Relaxed surfaces of ZnTa2O6 (Pbcn)

Miller indices refer to the conventional cell with roughly a = 14.2 Å, b = 5.7 Å, c = 5.1 Å. A slab's termination, or an adsorbate's site, needn't be the most stable one. Unless it was free, the lattice is the bulk crystal's, which may come from another functional.

A (100) slab (24 O, 8 Ta and 4 Zn atoms), relaxed in r2SCAN:
36
Lattice="5.0344 0 0 0 5.7336 0 0 0 29.0804" pbc="T T F"
Zn 3.843 1.977 8.101
O 0.618 2.11 8.44
O 3.055 3.591 8.446
O 2.86 0.547 8.784
O 0.321 5.177 8.875
Ta 1.2 0.974 9.731
Ta 3.748 4.688 9.698
O 4.592 0.762 10.913
O 2.093 5.016 10.904
O 2.116 2.158 11.063
O 4.626 3.56 11.057
Ta 3.724 1.859 12.292
Ta 1.218 3.883 12.259
O 0.36 2.274 13.179
O 2.873 3.477 13.174
O 2.951 0.671 13.422
O 0.433 5.065 13.393
Zn 1.252 0.935 14.537
Zn 3.783 4.799 14.543
O 4.602 0.669 15.688
O 2.083 5.063 15.658
O 2.161 2.256 15.906
O 4.675 3.46 15.901
Ta 3.816 1.85 16.821
Ta 1.31 3.875 16.788
O 0.408 2.174 18.023
O 2.918 3.576 18.017
O 2.942 0.718 18.177
O 0.442 4.971 18.167
Ta 3.834 4.759 19.349
Ta 1.286 1.046 19.383
O 4.713 0.557 20.206
O 2.175 5.187 20.296
O 1.979 2.143 20.635
O 4.417 3.624 20.64
Zn 1.192 3.757 20.979

A (100) slab (24 O, 8 Ta and 4 Zn atoms), relaxed in r2SCAN:
36
Lattice="5.0344 0 0 0 5.7336 0 0 0 28.9212" pbc="T T F"
O 2.171 2.476 7.533
O 4.689 3.258 7.533
Ta 3.551 2.115 8.732
Ta 1.034 3.619 8.732
O 2.956 0.6 9.625
O 0.438 5.134 9.625
O 0.315 2.258 9.782
O 2.833 3.475 9.782
Zn 1.301 0.825 10.895
Zn 3.818 4.909 10.895
O 4.605 0.669 12.036
O 2.088 5.065 12.036
O 2.189 2.254 12.289
O 4.706 3.479 12.289
Ta 3.848 1.862 13.183
Ta 1.331 3.872 13.183
O 0.458 2.147 14.38
O 2.975 3.586 14.38
O 2.975 0.719 14.542
O 0.458 5.014 14.542
Ta 1.331 1.005 15.738
Ta 3.848 4.729 15.738
O 4.706 0.613 16.632
O 2.189 5.121 16.632
O 2.088 2.198 16.885
O 4.605 3.536 16.885
Zn 3.818 2.042 18.027
Zn 1.301 3.691 18.027
O 2.833 0.608 19.139
O 0.315 5.125 19.139
O 0.438 2.267 19.297
O 2.956 3.466 19.297
Ta 1.034 0.752 20.189
Ta 3.551 4.982 20.189
O 4.689 0.391 21.388
O 2.171 5.343 21.388

A (110) slab (48 O, 16 Ta and 8 Zn atoms), relaxed in r2SCAN:
72
Lattice="5.0344 0 0 0 15.2957 0 0 0 25.132" pbc="T T F"
O 4.846 6.742 7.44
O 2.705 14.39 7.44
O 2.172 1.842 8.147
O 0.345 9.49 8.147
O 2.801 4.748 8.293
Zn 1.303 5.922 8.317
O 4.75 12.396 8.293
Zn 1.214 13.57 8.317
Ta 3.429 0.475 8.362
Ta 4.122 8.123 8.362
O 0.261 0.027 8.699
O 2.256 7.675 8.699
O 4.523 2.421 9.231
O 3.028 10.069 9.231
Ta 3.603 4.102 9.763
Ta 3.948 11.75 9.763
Ta 1.093 1.508 9.88
O 0.26 5.042 9.85
Ta 1.424 9.156 9.88
O 2.257 12.69 9.85
O 2.724 0.21 10.066
O 4.827 7.858 10.066
O 2.018 3.086 10.577
O 0.5 10.734 10.577
O 2.776 5.523 10.962
O 4.776 13.171 10.962
O 0.383 0.785 11.432
O 2.134 8.433 11.432
Ta 1.129 4.828 11.716
Ta 1.388 12.476 11.716
Zn 3.731 7.254 11.82
Zn 3.821 14.902 11.82
O 4.523 3.629 11.862
O 3.028 11.276 11.862
O 0.397 6.337 12.391
O 2.12 13.985 12.391
O 2.914 1.311 12.741
O 4.638 8.958 12.741
Zn 1.213 0.394 13.312
O 2.006 4.019 13.27
Zn 1.304 8.042 13.312
O 0.511 11.667 13.27
Ta 3.646 2.82 13.416
Ta 3.905 10.467 13.416
O 2.9 6.863 13.7
O 4.651 14.511 13.7
O 0.259 2.125 14.17
O 2.258 9.773 14.17
O 4.535 4.561 14.555
O 3.017 12.209 14.555
O 0.207 7.437 15.066
O 2.31 15.085 15.066
O 2.778 2.606 15.282
Ta 3.61 6.14 15.252
O 4.774 10.254 15.282
Ta 3.941 13.787 15.252
Ta 1.086 3.546 15.369
Ta 1.431 11.193 15.369
O 2.006 5.227 15.901
O 0.511 12.875 15.901
O 2.778 7.621 16.433
O 4.773 15.268 16.433
Zn 3.82 1.726 16.815
O 0.284 2.9 16.839
Ta 0.912 7.173 16.77
Zn 3.731 9.374 16.815
O 2.233 10.548 16.839
Ta 1.605 14.82 16.77
O 4.689 5.806 16.985
O 2.863 13.454 16.985
O 2.329 0.906 17.692
O 0.188 8.554 17.692

A (211) slab (96 O, 32 Ta and 16 Zn atoms), relaxed in r2SCAN:
144
Lattice="7.6302 0 0 -0.9868 16.0726 0 0 0 29.3077" pbc="T T F"
O 3.21 10.191 7.473
O 3.542 7.358 7.872
O 0.453 9.353 7.933
O 2.538 4.971 8.083
Ta 2.344 8.792 8.271
Zn 4.531 11.181 8.405
O 7.347 4.311 8.469
O 0.856 7.074 8.743
O 0.394 1.511 8.894
Ta 4.12 5.747 8.914
Ta 6.854 8.4 9.024
O 6.005 12.257 9.007
O 4.701 3.988 9.248
Ta 1.053 5.21 9.226
O 5.83 6.746 9.238
O 5.413 9.547 9.205
O 5.914 15.139 9.214
Zn 6.489 2.747 9.267
O 5.153 1.292 9.619
O 3.087 14.533 9.711
Ta 0.857 0.144 9.972
Zn 3.511 2.521 10.029
O 3.447 11.778 9.969
O 2.578 9.15 10.054
O 0.453 14.091 10.252
Ta 4.504 15.674 10.308
O 3.13 6.157 10.43
O 1.825 3.778 10.458
Ta 2.216 13.008 10.528
O 2.518 0.857 10.559
O 0.775 11.644 10.649
Ta 6.642 12.676 10.621
O -0.265 8.511 10.83
Zn 4.368 9.954 10.976
O 0.288 5.757 11.136
O 7.276 0.406 11.365
O 6.919 3.305 11.423
Zn 1.329 9.807 11.532
O 5.283 13.836 11.483
O 4.811 7.98 11.722
O 5.945 11.158 11.706
Ta 6.558 6.946 11.807
O 4.145 2.719 11.962
O 5.261 5.483 12.087
Ta 1.067 3.892 12.223
O 3.788 15.801 12.204
Ta 3.372 6.789 12.306
O 2.561 13.324 12.338
O 3.053 10.457 12.466
Zn 3.182 0.991 12.566
O 1.969 7.891 12.564
Ta 5.542 3.606 12.707
O 1.49 2.255 12.862
O 2.499 5.072 12.94
O -0.14 12.832 13.039
O 0.887 15.59 13.063
Zn 0.147 0.74 13.283
O 0.35 9.994 13.31
Ta 4.467 14.292 13.283
O 6.946 7.356 13.51
Ta 6.598 11.135 13.637
O -0.225 4.454 13.73
O 6.169 2.015 13.761
Ta 1.251 13.974 13.801
O 4.714 12.37 13.862
O 5.867 15.143 14.049
O 5.2 9.841 14.127
O 4.012 6.77 14.18
Ta 3.45 10.859 14.199
Zn 1.048 8.205 14.331
O 4.652 4.028 14.51
O 3.039 14.553 14.56
O 3.605 1.52 14.747
O 1.991 12.044 14.798
Zn 5.596 7.868 14.977
Ta 3.193 5.214 15.108
O 2.631 9.303 15.128
O 1.443 6.231 15.181
O 0.776 0.93 15.258
O 1.929 3.703 15.445
Ta 5.392 2.099 15.507
O 0.474 14.058 15.547
O 6.868 11.619 15.577
Ta 0.046 4.938 15.67
O -0.303 8.717 15.798
Ta 2.176 1.781 16.024
O 6.293 6.079 15.998
Zn 6.496 15.332 16.025
O 5.756 0.483 16.245
O 6.783 3.24 16.269
O 4.144 11.001 16.368
O 5.154 13.817 16.445
Ta 1.102 12.467 16.601
O 4.674 8.182 16.744
Zn 3.461 15.082 16.741
O 3.59 5.616 16.842
O 4.082 2.749 16.97
Ta 3.271 9.284 17.002
O 2.855 0.271 17.104
Ta 5.576 12.181 17.084
O 1.382 10.59 17.221
O 2.498 13.354 17.346
Ta 0.086 9.127 17.5
O 0.698 4.914 17.601
O 1.833 8.092 17.586
O 1.36 2.237 17.825
Zn 5.314 6.266 17.776
O -0.275 12.768 17.884
O -0.633 15.667 17.943
O 6.355 10.315 18.172
Zn 2.276 6.119 18.332
O 6.908 7.561 18.477
Ta 0.001 3.396 18.686
O 5.869 4.429 18.659
O 4.126 15.216 18.749
Ta 4.427 3.065 18.78
O 4.818 12.295 18.849
O 3.513 9.915 18.878
Ta 2.14 0.399 19
O 6.19 1.982 19.055
O 3.196 4.295 19.338
O 4.065 6.923 19.254
Zn 3.132 13.552 19.279
Ta 5.786 15.928 19.336
O 3.557 1.54 19.597
O 1.49 14.78 19.689
Zn 0.154 13.326 20.041
O 0.729 0.934 20.093
O 1.23 6.526 20.103
O 0.813 9.326 20.07
Ta 5.59 10.862 20.081
O 1.942 12.085 20.059
O 0.638 3.816 20.3
Ta -0.211 7.673 20.284
Ta 2.523 10.326 20.394
O 6.249 14.562 20.413
O 5.787 8.999 20.565
O -0.703 11.761 20.839
Zn 2.112 4.891 20.902
Ta 4.299 7.281 21.037
O 4.105 11.102 21.225
O 6.19 6.72 21.375
O 3.101 8.715 21.436
O 3.433 5.881 21.834

A (310) slab (72 O, 24 Ta and 12 Zn atoms), relaxed in r2SCAN:
108
Lattice="5.0344 0 0 0 22.2925 0 0 0 26.8935" pbc="T T F"
O 3.211 2.027 7.267
O 4.341 13.173 7.267
O 0.394 3.189 8.655
O 0.16 10.605 8.672
O 2.124 14.335 8.655
O 2.357 21.751 8.672
Ta 3.776 2.228 8.864
Ta 3.776 13.375 8.864
O 4.439 7.811 9.209
O 3.113 18.957 9.209
O 4.696 0.44 9.329
O 2.967 4.151 9.316
O 2.856 11.586 9.329
O 4.584 15.297 9.316
Ta 3.897 9.57 9.501
Ta 3.654 20.716 9.501
Zn 3.867 5.895 9.556
Zn 3.684 17.042 9.556
O 2.028 9.249 10.025
O 0.489 20.395 10.025
O 2.154 1.773 10.126
O 0.668 5.579 10.135
O 0.363 12.919 10.126
O 1.849 16.725 10.135
Ta 1.268 3.82 10.222
Ta 1.249 14.966 10.222
Ta 1.271 0.036 10.351
Ta 1.246 11.182 10.351
Zn 1.214 7.51 10.576
Zn 1.303 18.656 10.576
O 4.701 2.92 11.116
O 4.66 10.07 11.126
O 2.85 14.066 11.116
O 2.891 21.216 11.126
O 2.97 6.592 11.163
O 4.581 17.738 11.163
O 0.494 0.126 12.033
O 2.023 11.272 12.033
O 2.104 3.86 12.098
O 0.413 15.006 12.098
O 0.352 7.615 12.365
O 2.165 18.761 12.365
Ta 3.727 2.851 12.761
Ta 3.726 6.748 12.842
Ta 3.825 13.997 12.761
Ta 3.825 17.894 12.842
O 2.981 1.202 12.9
O 4.57 12.348 12.9
O 4.608 4.992 13.017
Zn 3.726 10.443 12.992
O 2.944 16.138 13.017
Zn 3.826 21.589 12.992
O 2.848 8.546 13.099
O 4.703 19.692 13.099
O 0.331 2.601 13.794
O 2.186 13.747 13.794
Zn 1.209 0.703 13.902
O 2.091 6.155 13.877
Zn 1.309 11.85 13.902
O 0.427 17.301 13.877
O 0.464 9.945 13.993
O 2.053 21.091 13.993
Ta 1.209 4.398 14.051
Ta 1.21 8.296 14.132
Ta 1.308 15.544 14.051
Ta 1.308 19.442 14.132
O 2.869 3.531 14.529
O 4.682 14.678 14.529
O 4.621 7.286 14.796
O 2.93 18.433 14.796
O 3.012 11.02 14.86
O 4.54 22.166 14.86
O 0.453 4.554 15.73
O 2.064 15.701 15.73
O 2.143 1.077 15.767
O 2.184 8.227 15.778
O 0.374 12.223 15.767
O 0.333 19.373 15.778
Zn 3.731 3.637 16.318
Zn 3.821 14.783 16.318
Ta 3.789 11.11 16.542
Ta 3.763 22.257 16.542
Ta 3.785 7.326 16.671
Ta 3.766 18.473 16.671
O 3.186 5.567 16.758
O 4.671 9.374 16.768
O 4.366 16.713 16.758
O 2.881 20.52 16.768
O 4.545 1.897 16.868
O 3.006 13.044 16.868
Zn 1.35 5.251 17.338
Zn 1.167 16.397 17.338
Ta 1.38 1.576 17.393
Ta 1.137 12.722 17.393
O 0.45 6.995 17.578
O 2.178 10.707 17.564
O 2.067 18.142 17.578
O 0.339 21.853 17.564
O 1.921 3.335 17.684
O 0.596 14.482 17.684
Ta 1.259 8.918 18.029
Ta 1.259 20.064 18.029
O 2.677 0.541 18.221
O 2.911 7.958 18.239
O 4.874 11.687 18.221
O 4.641 19.104 18.239
O 0.694 9.119 19.627
O 1.824 20.266 19.627

A (010) slab (96 O, 32 Ta and 16 Zn atoms), relaxed in r2SCAN:
144
Lattice="5.0344 0 0 0 28.3608 0 0 0 27.5618" pbc="T T F"
O 1.842 1.966 7.812
O 0.675 12.215 7.812
O 2.24 15.79 8.454
O 0.277 26.751 8.454
O 4.531 3.628 8.678
O 2.759 5.999 8.697
O 4.792 8.182 8.697
O 3.02 10.552 8.678
O 4.647 17.784 8.706
O 2.757 20.135 8.743
O 4.794 22.406 8.743
O 2.905 24.757 8.706
Ta 0.958 2.51 9.192
Zn 1.259 7.09 9.191
Ta 1.559 11.67 9.192
Zn 1.259 21.271 9.231
Ta 0.962 16.614 9.405
Ta 1.556 25.927 9.405
Zn 3.338 14.619 9.728
Zn 4.213 27.922 9.728
Ta 3.65 4.905 9.813
Ta 3.902 9.276 9.813
Ta 3.671 19.047 9.85
Ta 3.881 23.494 9.85
O 0.347 0.988 10.111
O 2.17 13.192 10.111
O 2.125 3.649 10.241
O 0.393 10.531 10.241
O 0.058 15.224 10.18
O 2.459 27.317 10.18
O 0.298 5.748 10.334
O 2.219 8.433 10.334
O 2.099 17.852 10.344
O 0.418 24.689 10.344
O 0.277 19.939 10.361
O 2.24 22.602 10.361
O 2.836 5.752 11.511
O 4.715 8.428 11.511
O 2.827 19.925 11.531
O 4.724 22.616 11.531
O 2.947 1.176 11.604
O 4.656 3.59 11.567
O 2.896 10.59 11.567
O 4.605 13.004 11.604
O 2.691 15.434 11.566
O 4.632 17.749 11.569
O 2.92 24.792 11.569
O 4.86 27.108 11.566
Zn 1.305 0.162 11.786
Zn 1.213 14.018 11.786
Ta 1.199 4.838 11.948
Ta 1.318 9.342 11.948
Ta 1.188 19.019 11.986
Ta 1.329 23.523 11.986
Ta 3.748 2.299 12.753
Zn 3.776 7.09 12.824
Ta 3.803 11.881 12.753
Ta 3.65 16.433 12.763
Zn 3.776 21.271 12.81
Ta 3.901 26.108 12.763
O 2.106 3.495 13.081
O 0.41 5.961 13.126
O 2.108 8.219 13.126
O 0.411 10.685 13.081
O 2.052 17.684 13.136
O 0.385 20.15 13.143
O 2.132 22.391 13.143
O 0.466 24.857 13.136
O 0.365 1.377 13.172
O 2.152 12.804 13.172
O 0.258 15.548 13.199
O 2.26 26.993 13.199
O 2.882 1.377 14.39
O 2.927 5.961 14.436
O 4.625 8.219 14.436
O 4.669 12.804 14.39
O 2.775 15.548 14.362
O 4.569 17.684 14.426
O 2.902 20.15 14.419
O 4.649 22.391 14.419
O 2.983 24.857 14.426
O 4.777 26.993 14.362
O 4.623 3.495 14.481
O 2.929 10.685 14.481
Zn 1.259 7.09 14.738
Ta 1.231 2.299 14.809
Ta 1.286 11.881 14.809
Ta 1.133 16.433 14.799
Zn 1.259 21.271 14.752
Ta 1.384 26.108 14.799
Ta 3.716 4.838 15.614
Ta 3.835 9.342 15.614
Ta 3.706 19.019 15.576
Ta 3.846 23.523 15.576
Zn 3.822 0.162 15.775
Zn 3.73 14.018 15.775
O 0.43 1.176 15.958
O 2.139 3.59 15.995
O 0.378 10.59 15.995
O 2.088 13.004 15.958
O 0.174 15.434 15.996
O 2.115 17.749 15.993
O 0.31 19.925 16.031
O 2.207 22.616 16.031
O 0.402 24.792 15.993
O 2.343 27.108 15.996
O 0.319 5.752 16.051
O 2.198 8.428 16.051
O 2.815 5.748 17.228
O 4.737 8.433 17.228
O 4.616 17.852 17.218
O 2.795 19.939 17.201
O 4.757 22.602 17.201
O 2.935 24.689 17.218
O 4.642 3.649 17.32
O 2.91 10.531 17.32
O 2.575 15.224 17.382
O 4.976 27.317 17.382
O 2.865 0.988 17.45
O 4.687 13.192 17.45
Ta 1.133 4.905 17.749
Ta 1.385 9.276 17.749
Ta 1.154 19.047 17.711
Ta 1.363 23.494 17.711
Zn 0.821 14.619 17.834
Zn 1.696 27.922 17.834
Ta 3.479 16.614 18.156
Ta 4.073 25.927 18.156
Zn 3.776 21.271 18.33
Ta 3.475 2.51 18.37
Zn 3.776 7.09 18.371
Ta 4.077 11.67 18.37
O 0.24 20.135 18.819
O 2.277 22.406 18.819
O 2.014 3.628 18.884
O 0.242 5.999 18.865
O 2.275 8.182 18.865
O 0.503 10.552 18.884
O 2.13 17.784 18.856
O 0.388 24.757 18.856
O 4.757 15.79 19.108
O 2.794 26.751 19.108
O 4.359 1.966 19.75
O 3.192 12.215 19.75
